Relaxed structures from a DFT study of B on Be's site in BeO (P63mc)

They can include metastable forms, forms that only their symmetry keeps from distorting, and reference structures, such as a clean host or a free molecule. Many lattices were held, and may come from another functional. Learned potentials proposed many of the starting structures, and made any amorphous part.

The perfect crystal (BeO), relaxed in r2SCAN with the lattice held:
{"group": "P6_3mc", "cell": {"a": 2.691, "c": 4.371}, "sites": [["Be", "2b", "1/3", "2/3", 0.0002], ["O", "2b", "1/3", "2/3", 0.3778]]}
